Relaxed surfaces of MnTiO3 (R-3)

Miller indices refer to the conventional cell with roughly a = 5.1 Å, c = 14.3 Å. A slab's termination, or an adsorbate's site, needn't be the most stable one. Unless it was free, the lattice is the bulk crystal's, which may come from another functional.

A (0001) slab with H2O added as an adsorbate (H2Mn4O13Ti4), relaxed in r2SCAN with the first 11 atoms held:
23
Lattice="5.1169 0 0 -2.5584 4.4313 0 0 0 23.4733" pbc="T T F"
Mn 0 0 6.627
O 3.221 0.039 7.016
O 0.982 1.622 7.016
O 3.472 2.77 7.016
Ti 0 2.954 7.864
Ti 2.558 1.477 8.313
O -0.885 1.635 9.209
O 1.584 2.847 9.209
O -0.7 4.38 9.209
Mn 0 0 10.16
Mn 0 2.954 10.814
O 3.541 0.112 11.757
O 0.904 1.328 11.76
O 3.242 3.018 11.762
Ti 2.586 1.468 12.661
Ti 0.033 0.021 13.089
O 1.678 0.191 13.934
O 4.176 1.363 13.91
O 1.932 2.945 14.048
Mn 0.033 2.965 14.558
H 2.92 2.794 15.487
O -1.486 2.911 16.175
H -1.63 3.808 16.496

A (0001) slab with NH3 added as an adsorbate (H3Mn4NO12Ti4), relaxed in r2SCAN with the first 11 atoms held:
24
Lattice="5.1169 0 0 -2.5584 4.4313 0 0 0 23.4733" pbc="T T F"
Mn 0 0 6.627
O 3.221 0.039 7.016
O 0.982 1.622 7.016
O 3.472 2.77 7.016
Ti 0 2.954 7.864
Ti 2.558 1.477 8.313
O -0.885 1.635 9.209
O 1.584 2.847 9.209
O -0.7 4.38 9.209
Mn 0 0 10.16
Mn 0 2.954 10.814
O 3.548 0.114 11.763
O 0.888 1.312 11.756
O 3.256 2.99 11.759
Ti 2.543 1.463 12.66
Ti 2.561 4.401 13.09
O 1.649 0.148 13.92
O 1.893 2.894 13.948
O 4.149 1.299 14.023
Mn -0.004 2.92 14.541
H 3.53 0.451 15.614
N 0.575 4.19 16.275
H 2.388 0.221 16.779
H 1.299 3.924 16.93

A (0001) slab with H2O added as an adsorbate (H2Mn4O13Ti4), relaxed in HSE06+D4 with the first 11 atoms held:
23
Lattice="5.1169 0 0 -2.5584 4.4313 0 0 0 23.4733" pbc="T T F"
Mn 0 0 6.627
O 3.221 0.039 7.016
O 0.982 1.622 7.016
O 3.472 2.77 7.016
Ti 0 2.954 7.864
Ti 2.558 1.477 8.313
O -0.885 1.635 9.209
O 1.584 2.847 9.209
O -0.7 4.38 9.209
Mn 0 0 10.16
Mn 0 2.954 10.814
O 3.515 0.133 11.772
O 0.894 1.289 11.776
O 3.237 3.005 11.772
Ti 2.551 1.505 12.663
Ti 5.079 0.017 13.076
O 4.102 1.337 13.915
O 1.867 2.94 13.891
O 1.585 0.219 14.036
Mn -0.028 2.974 14.516
H 1.209 1.115 15.456
O 0.777 1.684 16.151
H 0.081 1.13 16.512

A (0001) slab with NH3 added as an adsorbate (H3Mn4NO12Ti4), relaxed in HSE06+D4 with the first 11 atoms held:
24
Lattice="5.1169 0 0 -2.5584 4.4313 0 0 0 23.4733" pbc="T T F"
Mn 0 0 6.627
O 3.221 0.039 7.016
O 0.982 1.622 7.016
O 3.472 2.77 7.016
Ti 0 2.954 7.864
Ti 2.558 1.477 8.313
O -0.885 1.635 9.209
O 1.584 2.847 9.209
O -0.7 4.38 9.209
Mn 0 0 10.16
Mn 0 2.954 10.814
O 3.548 0.128 11.778
O 0.899 1.304 11.772
O 3.243 2.983 11.774
Ti 2.543 1.462 12.666
Ti 2.56 4.4 13.079
O 1.633 0.166 13.906
O 1.916 2.895 13.93
O 4.137 1.275 14.009
Mn -0.004 2.92 14.49
H 3.524 0.431 15.599
N 0.593 4.159 16.258
H 2.428 0.174 16.805
H 1.341 3.871 16.873
